Relaxed point defects in HfSi5N8 (C2/m)

Each is one defect in a periodic cell, named by the atoms that it adds and removes. Nearby atoms may have rearranged, and its site needn't be the most stable one. Unless it was free, the lattice is the bulk crystal's, which may come from another functional.

N in place of one Hf atom (Hf7N65Si40, charge +1), loosely relaxed in r2SCAN:
112
Lattice="0.0837 5.9108 -7.6993 -0.0837 5.9108 7.6993 13.6654 1.4777 0.003" pbc="T T T"
Hf 13.266 7.39 -5.853
N 5.759 5.91 -5.793
N 1.384 7.309 -5.759
Si 7.496 5.911 -5.587
N 7.959 7.386 -4.76
Si 4.776 5.911 -4.372
Si 4.778 8.875 -4.376
N 3.828 4.43 -4.316
N 3.829 7.392 -4.318
Si 2.129 4.376 -4.211
Si 2.129 7.446 -4.212
N 12.155 7.389 -4.152
N 12.257 4.439 -4.054
N 1.49 8.912 -3.609
N 9.883 5.911 -3.364
Si 11.607 5.937 -3.389
Si 11.607 8.839 -3.387
N 9.882 8.863 -3.354
Si 8.949 4.439 -3.321
Si 8.949 7.386 -3.327
N 1.655 5.911 -3.211
N 5.735 2.95 -2.934
N 5.735 5.912 -2.931
N 5.736 8.871 -2.934
Si 6.217 4.428 -2.121
Si 6.223 7.394 -2.119
Si 6.206 10.349 -2.113
Hf 0.178 3.093 -1.973
Hf 0.177 8.731 -1.974
N 7.93 4.431 -1.914
N 7.939 7.387 -1.911
N 7.923 10.346 -1.908
N 12.354 2.937 -1.838
N 1.669 5.912 -1.816
N 12.28 5.879 -1.821
N 12.28 8.9 -1.819
N 1.658 4.728 -1.209
N 1.653 7.092 -1.207
N 1.153 1.626 -0.793
N 1.153 10.196 -0.792
N 5.476 1.473 -0.53
N 5.504 4.428 -0.527
N 5.505 7.394 -0.526
N 5.473 10.349 -0.53
Si 11.272 2.965 -0.444
N 10.321 4.435 -0.447
Si 11.285 5.918 -0.436
N 10.328 7.389 -0.398
Si 11.284 8.861 -0.435
N 10.318 10.343 -0.447
Si 11.271 11.812 -0.442
Si 8.599 1.476 -0.304
Si 8.599 4.431 -0.305
Si 8.602 7.39 -0.297
Si 8.594 10.345 -0.301
Si 5.039 2.949 0.301
Si 5.121 5.911 0.322
Si 5.039 8.872 0.301
Si 4.997 11.822 0.294
N 3.289 2.962 0.436
Si 2.446 4.478 0.432
Si 2.446 7.345 0.433
N 3.288 8.859 0.436
N 3.25 11.822 0.415
Si 2.296 1.487 0.463
N 8.133 2.952 0.526
N 3.397 5.912 0.522
N 8.129 5.908 0.525
N 8.125 8.869 0.527
Si 2.296 10.336 0.464
N 8.13 11.825 0.527
N 12.42 5.874 0.843
N 12.417 8.904 0.845
N 12.328 2.988 0.884
N 12.328 11.79 0.885
N 1.323 4.437 1.74
N 1.322 7.384 1.74
Hf 13.267 7.389 1.833
N 5.695 2.953 1.912
Hf 13.323 4.412 1.893
N 5.737 5.912 1.933
N 5.694 8.868 1.914
N 1.3 10.423 1.941
Hf 13.323 10.365 1.893
Si 7.428 2.954 2.117
Si 7.457 5.91 2.13
Si 7.426 8.868 2.118
N 7.903 4.428 2.942
N 7.909 7.394 2.94
N 7.88 10.346 2.94
N 3.741 4.435 3.332
Si 4.693 5.911 3.316
N 3.74 7.385 3.332
Si 4.692 8.856 3.325
Si 2.023 4.451 3.371
Si 2.022 7.371 3.371
N 12.081 7.388 3.548
N 12.173 4.427 3.646
N 1.41 5.911 4.08
N 1.405 8.821 4.089
Si 11.524 5.921 4.284
Si 11.525 8.857 4.282
Si 8.867 4.425 4.391
N 9.808 5.904 4.355
Si 8.872 7.391 4.386
N 9.809 8.875 4.352
N 5.644 5.911 4.765
Si 6.125 7.384 5.585
N 7.845 7.388 5.787
Hf 0.297 5.911 5.895
N 12.269 5.93 5.863
N 10.247 7.389 7.229

N in place of one Hf atom (Hf7N65Si40, charge -1), loosely relaxed in r2SCAN:
112
Lattice="0.0837 5.9108 -7.6993 -0.0837 5.9108 7.6993 13.6654 1.4777 0.003" pbc="T T T"
N 5.768 5.908 -5.81
Hf 13.467 7.396 -5.711
Si 7.493 5.911 -5.589
N 7.953 7.386 -4.759
N 3.842 4.429 -4.366
Si 2.108 4.465 -4.384
Si 4.764 5.91 -4.391
Si 2.109 7.358 -4.384
N 3.843 7.392 -4.366
Si 4.774 8.863 -4.382
N 12.083 7.389 -4.167
N 12.252 4.45 -4.051
N 1.442 5.911 -3.872
N 1.511 2.989 -3.653
N 1.512 8.835 -3.653
N 9.864 5.907 -3.365
Si 11.599 5.948 -3.381
Si 11.601 8.829 -3.379
N 9.866 8.865 -3.352
Si 8.956 4.437 -3.321
Si 8.951 7.386 -3.328
N 5.754 2.957 -2.94
N 5.748 5.91 -2.948
N 5.75 8.865 -2.939
Si 6.233 4.436 -2.124
Si 6.229 7.385 -2.125
Si 6.225 10.343 -2.114
Hf 0.23 3.172 -1.992
Hf 0.231 8.651 -1.992
N 7.947 4.427 -1.906
N 7.942 7.384 -1.909
N 7.941 10.35 -1.899
N 12.343 2.973 -1.798
N 12.225 5.86 -1.811
N 12.228 8.918 -1.809
N 0.947 5.912 -1.324
N 1.235 1.623 -0.986
N 1.234 10.201 -0.983
N 1.373 4.738 -0.881
N 1.372 7.085 -0.88
N 5.505 1.481 -0.535
N 5.536 4.439 -0.527
N 5.534 7.383 -0.528
N 5.5 10.341 -0.533
N 10.355 1.477 -0.422
Si 11.323 2.959 -0.375
N 10.334 4.422 -0.371
Si 11.294 5.916 -0.407
N 10.322 7.388 -0.372
Si 11.292 8.861 -0.408
N 10.332 10.356 -0.37
Si 11.324 11.817 -0.371
Si 8.629 1.477 -0.293
Si 8.619 4.426 -0.29
Si 8.607 7.388 -0.293
Si 8.616 10.35 -0.285
Si 2.32 1.512 0.306
Si 5.054 2.961 0.289
Si 5.123 5.911 0.324
Si 5.052 8.861 0.291
Si 2.318 10.311 0.308
N 3.271 11.823 0.32
Si 5.007 11.822 0.276
N 3.32 2.984 0.373
N 3.319 8.839 0.375
N 8.135 2.948 0.531
Si 2.441 4.478 0.498
N 3.412 5.911 0.532
N 8.128 5.906 0.53
Si 2.441 7.345 0.498
N 8.124 8.869 0.528
N 8.133 11.829 0.531
N 12.404 2.94 0.925
N 12.405 5.899 0.891
N 12.401 8.877 0.89
N 12.406 11.839 0.93
N 1.342 1.543 1.72
N 1.338 10.28 1.721
N 1.342 4.451 1.814
N 1.345 7.371 1.816
N 5.703 2.967 1.906
Hf 13.329 4.417 1.893
N 5.743 5.915 1.94
Hf 13.302 7.392 1.883
N 5.703 8.854 1.908
Hf 13.329 10.352 1.891
Si 7.428 2.955 2.118
Si 7.459 5.91 2.134
Si 7.427 8.864 2.118
N 7.906 4.43 2.947
N 7.918 7.393 2.946
N 7.879 10.342 2.941
Si 4.696 5.912 3.326
Si 4.69 8.87 3.32
Si 2.03 4.422 3.421
N 3.757 4.433 3.353
Si 2.029 7.401 3.424
N 3.757 7.39 3.357
N 12.166 4.418 3.649
N 12.137 7.388 3.633
N 1.447 5.911 4.101
Si 11.547 5.9 4.329
N 9.82 8.875 4.347
Si 11.547 8.879 4.325
Si 8.878 4.427 4.394
N 9.82 5.905 4.354
Si 8.894 7.391 4.388
N 5.668 5.912 4.768
Si 6.148 7.39 5.583
Hf 0.255 5.912 5.828
N 7.87 7.39 5.792
N 12.26 5.893 5.904

N in place of one Hf atom (Hf7N65Si40, charge -3), loosely relaxed in r2SCAN:
112
Lattice="0.0837 5.9108 -7.6993 -0.0837 5.9108 7.6993 13.6654 1.4777 0.003" pbc="T T T"
N 5.776 5.908 -5.816
Hf 13.449 7.388 -5.723
Si 7.5 5.911 -5.603
N 7.965 7.386 -4.776
N 3.842 4.434 -4.368
Si 4.757 5.909 -4.401
N 3.843 7.386 -4.37
Si 4.77 8.858 -4.398
Si 2.091 4.471 -4.327
Si 2.091 7.351 -4.329
N 12.054 7.389 -4.19
N 1.424 5.911 -3.786
N 1.557 2.986 -3.589
N 1.559 8.836 -3.59
N 9.864 5.906 -3.367
Si 11.614 5.936 -3.396
Si 11.614 8.84 -3.394
N 9.864 8.867 -3.359
Si 8.977 4.426 -3.335
Si 8.957 7.386 -3.337
N 5.759 2.958 -2.954
N 5.749 5.91 -2.96
N 5.751 8.863 -2.952
Si 6.225 4.435 -2.134
Si 6.217 7.385 -2.132
Si 6.22 10.344 -2.132
Hf 0.303 3.217 -1.907
N 7.941 4.419 -1.93
N 7.93 7.385 -1.926
Hf 0.305 8.606 -1.91
N 7.937 10.358 -1.927
N 12.35 2.969 -1.82
N 12.235 5.87 -1.833
N 12.237 8.909 -1.831
N 1.235 1.597 -0.948
N 1.335 4.663 -0.861
N 1.334 7.16 -0.861
N 1.236 10.224 -0.947
N 5.506 1.479 -0.549
N 5.522 4.437 -0.54
Si 11.277 5.899 -0.456
N 5.517 7.385 -0.538
Si 11.277 8.879 -0.455
N 5.499 10.344 -0.548
N 10.357 1.477 -0.438
Si 11.342 2.957 -0.406
N 10.317 4.403 -0.437
N 0.754 5.912 -0.374
N 10.311 7.39 -0.426
N 10.313 10.375 -0.438
Si 11.341 11.82 -0.405
Si 8.642 1.477 -0.315
Si 8.617 4.419 -0.319
Si 8.607 7.389 -0.318
Si 8.613 10.358 -0.316
Si 2.311 1.508 0.347
Si 5.035 2.957 0.283
Si 5.074 5.911 0.313
Si 5.032 8.865 0.286
Si 2.31 10.314 0.348
Si 5 11.823 0.272
N 3.322 2.965 0.409
N 3.32 8.856 0.41
N 3.275 11.822 0.357
N 8.134 2.946 0.511
Si 2.385 4.466 0.48
N 3.382 5.911 0.545
N 8.133 5.904 0.506
Si 2.385 7.355 0.481
N 8.126 8.873 0.504
N 8.129 11.832 0.511
N 12.404 2.931 0.91
N 12.288 5.809 0.894
N 12.287 8.969 0.895
N 12.403 11.844 0.91
Hf 13.403 7.39 1.456
N 1.335 1.529 1.764
N 1.336 10.293 1.766
N 5.713 2.957 1.894
N 1.351 4.416 1.88
Hf 13.314 4.438 1.895
N 5.744 5.914 1.917
N 1.351 7.405 1.879
N 5.713 8.866 1.896
Hf 13.315 10.338 1.896
Si 7.433 2.955 2.101
Si 7.457 5.91 2.107
Si 7.433 8.867 2.098
N 7.915 4.433 2.925
N 7.922 7.393 2.921
N 7.895 10.342 2.922
N 3.782 4.426 3.34
Si 4.693 5.913 3.306
N 3.78 7.397 3.341
Si 4.687 8.874 3.303
Si 2.043 4.424 3.459
Si 2.042 7.398 3.459
N 12.141 4.412 3.61
N 12.242 7.388 3.587
N 12.143 10.364 3.612
N 1.591 5.911 4.208
N 9.842 5.915 4.32
Si 11.602 5.926 4.283
N 9.842 8.865 4.317
Si 11.601 8.851 4.283
Si 8.897 4.44 4.373
Si 8.915 7.391 4.363
N 5.674 5.914 4.751
Si 6.152 7.391 5.568
Hf 0.26 5.91 5.809
N 7.877 7.39 5.769
N 12.265 5.897 5.881

N in place of one Hf atom (Hf7N65Si40, charge -5), loosely relaxed in r2SCAN:
112
Lattice="0.0837 5.9108 -7.6993 -0.0837 5.9108 7.6993 13.6654 1.4777 0.003" pbc="T T T"
Hf 13.456 7.428 -5.782
N 5.794 5.915 -5.726
Si 7.516 5.927 -5.522
N 7.959 7.404 -4.7
N 11.822 7.498 -4.497
Si 2.086 7.388 -4.378
N 3.823 4.445 -4.292
Si 2.044 4.473 -4.334
Si 4.743 5.917 -4.324
N 3.845 7.404 -4.304
Si 4.764 8.873 -4.326
N 1.413 5.956 -3.9
N 1.481 8.857 -3.678
Si 11.717 5.98 -3.552
Si 11.56 8.879 -3.53
Si 9 4.476 -3.263
N 9.882 5.947 -3.339
Si 8.973 7.399 -3.273
N 9.813 8.901 -3.295
N 5.747 2.966 -2.872
N 5.741 5.919 -2.876
N 5.744 8.876 -2.869
N 13.143 6.365 -2.663
Si 6.232 4.444 -2.053
Si 6.221 7.395 -2.05
N 12.201 8.934 -1.969
Si 6.219 10.354 -2.044
N 12.333 2.896 -1.91
Hf 0.358 3.201 -1.85
N 7.949 4.449 -1.854
N 7.934 7.398 -1.855
Hf 0.409 8.537 -1.867
N 12.074 5.593 -1.837
N 7.928 10.377 -1.838
N 1.438 1.413 -1.037
N 1.537 7.342 -0.956
N 1.317 10.245 -0.976
N 1.468 4.321 -0.813
N 5.542 1.475 -0.453
Si 11.374 2.962 -0.477
Si 11.347 8.879 -0.534
N 5.537 10.344 -0.453
Si 11.369 11.826 -0.46
N 10.366 1.489 -0.423
N 5.563 4.436 -0.449
Si 11.273 5.914 -0.393
N 5.546 7.39 -0.448
N 10.332 7.411 -0.395
N 10.346 10.366 -0.399
N 10.33 4.412 -0.349
Si 8.629 7.408 -0.255
Si 8.661 1.489 -0.241
Si 8.632 4.434 -0.244
Si 8.649 10.366 -0.239
Si 2.371 1.494 0.331
Si 5.072 2.953 0.382
Si 5.073 5.91 0.389
Si 2.403 7.357 0.414
Si 5.05 8.87 0.379
Si 2.342 10.306 0.353
N 3.328 11.799 0.449
Si 5.025 11.818 0.366
Si 2.413 4.421 0.478
N 3.366 8.869 0.518
N 3.397 2.928 0.554
N 8.152 2.959 0.593
N 3.4 5.895 0.599
N 8.163 5.925 0.59
N 8.153 8.885 0.59
N 8.165 11.841 0.598
N 12.479 8.908 0.73
N 12.524 2.995 0.757
N 12.404 5.936 0.844
N 12.465 11.861 0.821
N 1.355 1.57 1.712
N 1.333 10.304 1.741
Hf 13.36 4.47 1.846
N 1.359 7.38 1.807
Hf 13.348 7.419 1.78
N 1.35 4.477 1.851
Hf 13.338 10.365 1.853
N 5.74 2.981 1.989
N 5.748 5.926 1.994
N 5.728 8.875 1.988
Si 7.451 2.973 2.185
Si 7.459 5.932 2.182
Si 7.444 8.885 2.182
N 7.904 4.459 3.001
N 7.913 7.409 3.003
N 7.897 10.36 3.001
Si 2.003 4.438 3.43
N 3.758 4.44 3.421
N 11.98 4.462 3.421
Si 4.679 5.923 3.373
Si 2.006 7.411 3.407
N 3.76 7.399 3.411
Si 4.666 8.885 3.379
N 11.93 10.309 3.378
N 12.05 7.393 3.461
N 1.398 8.881 4.012
N 1.447 5.923 4.085
Si 11.551 5.915 4.242
Si 11.538 8.88 4.224
N 9.794 5.935 4.404
N 9.79 8.882 4.415
Si 8.874 4.461 4.456
Si 8.893 7.412 4.455
N 5.659 5.921 4.83
Si 6.141 7.398 5.653
Hf 0.304 5.89 5.819
N 12.243 5.897 5.811
N 7.857 7.403 5.856

N in place of one Hf atom (Hf7N65Si40, charge +2, atomic moments summing to 0.7 μB), loosely relaxed in r2SCAN:
112
Lattice="0.0837 5.9108 -7.6993 -0.0837 5.9108 7.6993 13.6654 1.4777 0.003" pbc="T T T"
Hf 13.275 7.381 -5.857
N 5.759 5.91 -5.796
N 1.381 7.313 -5.763
Si 7.494 5.91 -5.59
N 7.958 7.386 -4.766
Si 4.778 5.911 -4.377
Si 4.78 8.875 -4.38
N 3.829 4.43 -4.319
N 3.828 7.392 -4.323
Si 2.136 4.377 -4.214
Si 2.134 7.446 -4.217
N 12.167 7.389 -4.152
N 12.256 4.447 -4.043
N 1.491 8.912 -3.608
N 9.876 5.913 -3.366
Si 11.589 5.944 -3.416
Si 11.588 8.833 -3.413
N 9.876 8.86 -3.356
Si 8.945 4.437 -3.327
Si 8.938 7.386 -3.334
N 1.651 5.912 -3.211
N 5.736 2.951 -2.934
N 5.733 5.912 -2.934
N 5.733 8.87 -2.936
Si 6.211 4.43 -2.123
Si 6.208 7.393 -2.12
Si 6.199 10.347 -2.115
Hf 0.218 3.093 -1.965
Hf 0.218 8.732 -1.967
N 7.93 4.436 -1.918
N 7.932 7.388 -1.912
N 7.923 10.34 -1.912
N 12.361 2.96 -1.833
N 1.66 5.912 -1.818
N 12.259 5.912 -1.821
N 12.259 8.867 -1.818
N 1.643 4.734 -1.205
N 1.642 7.09 -1.205
N 1.162 1.629 -0.802
N 1.164 10.192 -0.803
N 5.476 1.474 -0.532
N 5.503 4.429 -0.528
N 10.325 4.438 -0.451
N 5.501 7.394 -0.527
N 5.472 10.348 -0.531
N 10.321 10.338 -0.451
Si 11.277 2.963 -0.437
Si 11.266 5.923 -0.406
N 10.317 7.39 -0.389
Si 11.267 8.856 -0.402
Si 11.274 11.813 -0.439
Si 8.603 1.476 -0.308
Si 8.593 4.432 -0.308
Si 8.589 7.39 -0.292
Si 8.588 10.345 -0.303
Si 5.041 2.949 0.298
Si 5.12 5.911 0.321
Si 5.041 8.872 0.301
Si 5 11.823 0.292
N 3.287 2.964 0.433
Si 2.449 4.479 0.438
Si 2.447 7.344 0.439
N 3.287 8.858 0.436
N 3.25 11.823 0.413
Si 2.304 1.488 0.462
N 8.141 2.953 0.524
N 3.393 5.912 0.52
N 8.129 5.906 0.525
N 8.125 8.87 0.526
Si 2.306 10.335 0.462
N 8.137 11.823 0.526
N 12.426 5.879 0.84
N 12.427 8.9 0.845
N 12.337 2.989 0.887
N 12.333 11.786 0.885
N 1.322 4.437 1.744
N 1.318 7.386 1.745
Hf 13.277 7.384 1.85
N 5.695 2.954 1.908
Hf 13.325 4.42 1.899
N 5.735 5.913 1.932
N 5.693 8.867 1.913
N 1.303 10.42 1.938
Hf 13.326 10.369 1.899
Si 7.426 2.955 2.114
Si 7.453 5.91 2.131
Si 7.423 8.867 2.12
N 7.904 4.428 2.937
N 7.911 7.393 2.938
N 7.881 10.346 2.936
N 3.743 4.436 3.331
Si 4.696 5.911 3.317
N 3.741 7.385 3.335
Si 4.695 8.856 3.325
Si 2.03 4.455 3.372
Si 2.029 7.368 3.372
N 12.089 7.389 3.565
N 12.171 4.418 3.657
N 1.406 5.911 4.083
N 1.407 8.821 4.093
Si 11.521 5.917 4.287
Si 11.523 8.861 4.287
Si 8.863 4.427 4.384
N 9.809 5.903 4.358
Si 8.87 7.391 4.384
N 9.811 8.876 4.355
N 5.646 5.911 4.765
Si 6.125 7.384 5.585
N 7.847 7.387 5.786
Hf 0.296 5.909 5.895
N 12.275 5.906 5.865
N 10.255 7.389 7.228

N in place of one Hf atom (Hf7N65Si40, charge -2, atomic moments summing to 0.8 μB), loosely relaxed in r2SCAN:
112
Lattice="0.0837 5.9108 -7.6993 -0.0837 5.9108 7.6993 13.6654 1.4777 0.003" pbc="T T T"
N 5.776 5.909 -5.817
Hf 13.453 7.393 -5.725
Si 7.502 5.912 -5.602
N 7.965 7.386 -4.773
N 3.838 4.434 -4.369
Si 4.76 5.91 -4.401
N 3.839 7.386 -4.37
Si 4.77 8.858 -4.395
Si 2.092 4.472 -4.33
Si 2.092 7.35 -4.33
N 12.06 7.388 -4.195
N 1.418 5.911 -3.786
N 1.54 2.984 -3.601
N 1.543 8.839 -3.6
N 9.868 5.906 -3.365
Si 11.612 5.937 -3.402
Si 11.613 8.838 -3.401
N 9.869 8.867 -3.356
Si 8.97 4.431 -3.334
Si 8.957 7.386 -3.336
N 5.756 2.958 -2.953
N 5.748 5.91 -2.96
N 5.749 8.863 -2.952
Si 6.228 4.436 -2.135
Si 6.221 7.384 -2.135
Si 6.223 10.344 -2.132
Hf 0.292 3.212 -1.914
N 7.943 4.421 -1.926
N 7.933 7.385 -1.924
Hf 0.294 8.61 -1.913
N 7.94 10.356 -1.922
N 12.359 2.974 -1.827
N 12.247 5.876 -1.835
N 12.249 8.902 -1.834
N 1.237 1.608 -0.948
N 1.341 4.71 -0.85
N 1.237 10.215 -0.947
N 1.342 7.111 -0.85
N 5.506 1.479 -0.549
N 5.523 4.439 -0.541
N 0.716 5.911 -0.452
Si 11.284 5.907 -0.454
N 5.519 7.383 -0.539
Si 11.283 8.871 -0.455
N 5.5 10.343 -0.547
N 10.362 1.477 -0.45
Si 11.338 2.959 -0.411
N 10.328 4.411 -0.428
N 10.317 7.389 -0.42
N 10.325 10.366 -0.428
Si 11.339 11.818 -0.409
Si 8.641 1.477 -0.314
Si 8.62 4.422 -0.315
Si 8.608 7.389 -0.315
Si 8.617 10.355 -0.311
Si 2.316 1.504 0.344
Si 5.049 2.958 0.28
Si 5.087 5.911 0.315
Si 5.046 8.864 0.283
Si 2.316 10.32 0.345
N 3.278 11.823 0.349
Si 5.008 11.823 0.272
N 3.323 2.969 0.391
N 3.321 8.854 0.394
N 8.138 2.947 0.513
Si 2.415 4.452 0.497
N 8.134 5.904 0.509
Si 2.415 7.369 0.497
N 8.127 8.871 0.507
N 8.135 11.831 0.513
N 3.385 5.91 0.551
N 12.408 2.934 0.899
N 12.332 5.844 0.879
N 12.329 8.934 0.879
N 12.409 11.844 0.901
Hf 13.313 7.391 1.67
N 1.34 1.531 1.761
N 1.338 10.292 1.761
N 5.71 2.959 1.894
N 1.342 4.439 1.857
Hf 13.321 4.423 1.88
N 5.744 5.914 1.92
N 1.343 7.383 1.858
N 5.709 8.863 1.897
Hf 13.322 10.349 1.879
Si 7.434 2.955 2.103
Si 7.459 5.91 2.111
Si 7.433 8.867 2.101
N 7.913 4.432 2.928
N 7.922 7.393 2.925
N 7.892 10.343 2.924
N 3.771 4.428 3.339
Si 4.694 5.912 3.307
N 3.77 7.396 3.341
Si 4.687 8.874 3.307
Si 2.038 4.423 3.45
Si 2.037 7.399 3.451
N 12.146 4.413 3.603
N 12.198 7.388 3.586
N 12.148 10.363 3.603
N 1.539 5.911 4.176
N 9.836 5.912 4.328
Si 11.581 5.91 4.289
N 9.837 8.869 4.325
Si 11.581 8.868 4.287
Si 8.891 4.435 4.376
Si 8.909 7.391 4.367
N 5.671 5.913 4.752
Si 6.152 7.391 5.567
Hf 0.267 5.912 5.827
N 7.876 7.39 5.772
N 12.276 5.892 5.874

N in place of one Hf atom (Hf7N65Si40, charge -4, atomic moments summing to 0.7 μB), loosely relaxed in r2SCAN:
112
Lattice="0.0837 5.9108 -7.6993 -0.0837 5.9108 7.6993 13.6654 1.4777 0.003" pbc="T T T"
Hf 13.467 7.433 -5.785
N 5.797 5.917 -5.731
Si 7.518 5.929 -5.53
N 7.96 7.408 -4.709
N 11.828 7.491 -4.477
Si 2.088 7.385 -4.359
N 3.822 4.448 -4.293
Si 2.049 4.474 -4.315
Si 4.748 5.918 -4.328
N 3.843 7.402 -4.307
Si 4.767 8.873 -4.328
N 1.396 5.954 -3.876
N 1.485 8.855 -3.662
N 1.502 2.974 -3.635
Si 11.617 5.98 -3.623
Si 11.549 8.886 -3.529
Si 8.977 4.463 -3.269
N 9.855 5.945 -3.345
Si 8.95 7.411 -3.274
N 9.812 8.902 -3.294
N 5.747 2.967 -2.874
N 5.741 5.92 -2.879
N 5.745 8.876 -2.873
N 13.117 6.202 -2.717
Si 6.226 4.445 -2.055
Si 6.213 7.395 -2.051
N 12.227 8.87 -1.981
Si 6.218 10.354 -2.048
N 12.342 2.945 -1.916
N 7.945 4.449 -1.858
N 12.109 5.698 -1.858
N 7.928 7.398 -1.855
Hf 0.413 8.528 -1.858
Hf 0.424 3.127 -1.779
N 7.93 10.379 -1.843
N 1.436 1.399 -1.012
N 1.313 10.24 -0.956
N 1.525 7.335 -0.929
N 1.412 4.353 -0.766
Si 11.347 8.872 -0.55
N 5.538 1.476 -0.457
Si 11.377 2.967 -0.479
N 5.557 4.438 -0.452
N 5.535 10.345 -0.457
Si 11.365 11.829 -0.47
N 10.374 1.496 -0.435
N 10.345 4.426 -0.389
Si 11.279 5.92 -0.383
N 5.54 7.39 -0.45
N 10.336 7.404 -0.412
N 10.355 10.363 -0.423
Si 8.636 4.439 -0.253
Si 8.628 7.408 -0.259
Si 8.663 1.494 -0.249
Si 8.652 10.366 -0.249
Si 2.383 1.487 0.354
Si 5.069 2.956 0.376
Si 5.072 5.911 0.388
Si 2.405 7.361 0.433
Si 5.051 8.871 0.378
Si 2.347 10.303 0.37
Si 5.029 11.817 0.363
N 3.385 2.937 0.539
Si 2.409 4.431 0.5
N 3.365 8.868 0.528
N 3.328 11.797 0.462
N 8.167 2.966 0.588
N 3.395 5.895 0.605
N 8.171 5.925 0.586
N 8.162 8.885 0.585
N 8.178 11.843 0.592
N 12.478 8.905 0.716
N 12.533 2.999 0.754
N 12.467 11.872 0.811
N 12.399 5.933 0.854
N 1.355 1.567 1.727
N 1.353 7.39 1.829
Hf 13.353 7.424 1.775
N 1.327 10.302 1.759
Hf 13.328 10.361 1.821
N 1.345 4.478 1.874
Hf 13.364 4.472 1.86
N 5.737 2.98 1.982
N 5.749 5.927 1.991
N 5.728 8.876 1.984
Si 7.45 2.978 2.177
Si 7.459 5.933 2.178
Si 7.444 8.884 2.174
N 7.906 4.46 2.995
N 7.916 7.411 2.996
N 7.896 10.36 2.992
Si 2.013 4.438 3.449
N 3.761 4.44 3.419
N 11.98 4.46 3.427
Si 4.684 5.924 3.372
Si 2.012 7.414 3.427
N 3.762 7.4 3.411
Si 4.669 8.886 3.376
N 11.922 10.335 3.364
N 12.064 7.405 3.466
N 1.459 5.923 4.11
Si 11.547 5.921 4.236
Si 11.539 8.891 4.217
Si 8.87 4.467 4.449
N 9.798 5.939 4.397
Si 8.891 7.414 4.447
N 9.796 8.886 4.404
N 5.662 5.922 4.827
Si 6.142 7.399 5.649
Hf 0.302 5.865 5.824
N 12.247 5.896 5.804
N 7.861 7.407 5.851

N in place of one Si atom (Hf8N65Si39, charge +1), loosely relaxed in r2SCAN:
112
Lattice="0.0837 5.9108 -7.6993 -0.0837 5.9108 7.6993 13.6654 1.4777 0.003" pbc="T T T"
N 1.413 7.367 -5.883
N 5.805 5.911 -5.794
Hf 13.435 7.344 -5.728
Si 7.529 5.937 -5.59
N 8 7.415 -4.773
Si 4.798 5.9 -4.384
N 3.855 7.38 -4.36
Si 4.799 8.863 -4.407
Si 2.141 4.416 -4.301
N 3.85 4.427 -4.346
Si 2.145 7.372 -4.299
N 12.266 4.461 -3.972
N 12.275 7.334 -3.918
N 1.502 8.855 -3.653
N 1.506 5.896 -3.627
N 9.862 5.921 -3.356
N 9.901 8.879 -3.366
Si 11.609 8.861 -3.351
Si 8.955 4.435 -3.331
Si 11.541 5.888 -3.301
Si 8.938 7.413 -3.307
N 5.776 2.957 -2.942
N 5.764 5.903 -2.942
N 5.739 8.872 -2.95
Si 6.252 4.433 -2.109
Si 6.203 7.393 -2.124
Si 6.221 10.343 -2.123
Hf 0.367 2.908 -1.904
N 7.992 4.447 -1.893
Hf 0.286 5.905 -1.893
N 7.913 7.408 -1.918
Hf 0.331 8.855 -1.896
N 7.946 10.362 -1.919
N 12.373 2.924 -1.805
N 12.339 8.889 -1.783
N 12.184 5.828 -1.624
N 1.3 1.469 -0.912
N 1.219 4.418 -0.898
N 1.261 7.35 -0.919
N 1.285 10.313 -0.895
N 5.514 1.474 -0.536
N 5.513 4.43 -0.536
N 5.489 7.383 -0.538
N 10.282 7.496 -0.52
N 5.499 10.336 -0.536
N 10.38 1.508 -0.429
Si 11.389 2.929 -0.379
N 10.522 4.519 -0.408
N 11.514 5.638 -0.42
Si 11.258 8.872 -0.405
N 10.344 10.385 -0.423
Si 11.319 11.831 -0.389
Si 8.646 1.517 -0.307
Si 8.699 4.526 -0.294
Si 8.616 7.436 -0.318
Si 8.612 10.378 -0.305
Si 5.052 2.953 0.288
Si 5.042 5.905 0.29
Si 5.04 8.858 0.3
Si 5.053 11.815 0.297
Si 2.375 1.46 0.404
N 3.312 2.95 0.426
Si 2.35 4.418 0.382
N 3.302 5.888 0.419
Si 2.349 7.365 0.393
N 3.303 8.84 0.441
Si 2.364 10.324 0.412
N 3.317 11.805 0.439
N 8.258 3.024 0.525
N 8.183 5.955 0.531
N 8.116 8.909 0.517
N 8.159 11.866 0.521
N 12.269 5.812 0.67
N 12.348 8.866 0.917
N 12.389 11.817 0.943
N 12.423 2.923 0.955
N 1.279 4.417 1.779
N 1.289 7.334 1.804
Hf 13.28 7.368 1.785
N 1.328 10.319 1.821
N 5.741 2.957 1.887
Hf 13.385 4.382 1.923
N 5.722 5.918 1.896
N 5.708 8.868 1.909
Hf 13.325 10.324 1.926
Si 7.472 2.987 2.098
Si 7.446 5.935 2.111
Si 7.431 8.887 2.109
N 7.916 4.46 2.933
N 7.911 7.411 2.937
N 7.904 10.36 2.935
N 3.758 4.424 3.3
Si 4.707 5.906 3.303
N 3.762 7.383 3.333
Si 4.708 8.861 3.321
Si 2.043 4.422 3.372
Si 2.049 7.357 3.382
N 12.158 4.418 3.62
N 12.161 7.378 3.577
N 1.468 5.885 4.088
N 1.446 8.839 4.063
N 9.832 5.923 4.345
Si 11.546 5.908 4.309
Si 11.55 8.849 4.317
N 9.836 8.877 4.346
Si 8.88 4.45 4.377
Si 8.886 7.399 4.373
N 5.668 5.91 4.751
Si 6.152 7.385 5.577
Hf 0.292 5.878 5.811
N 7.879 7.404 5.787
N 12.265 5.917 5.89
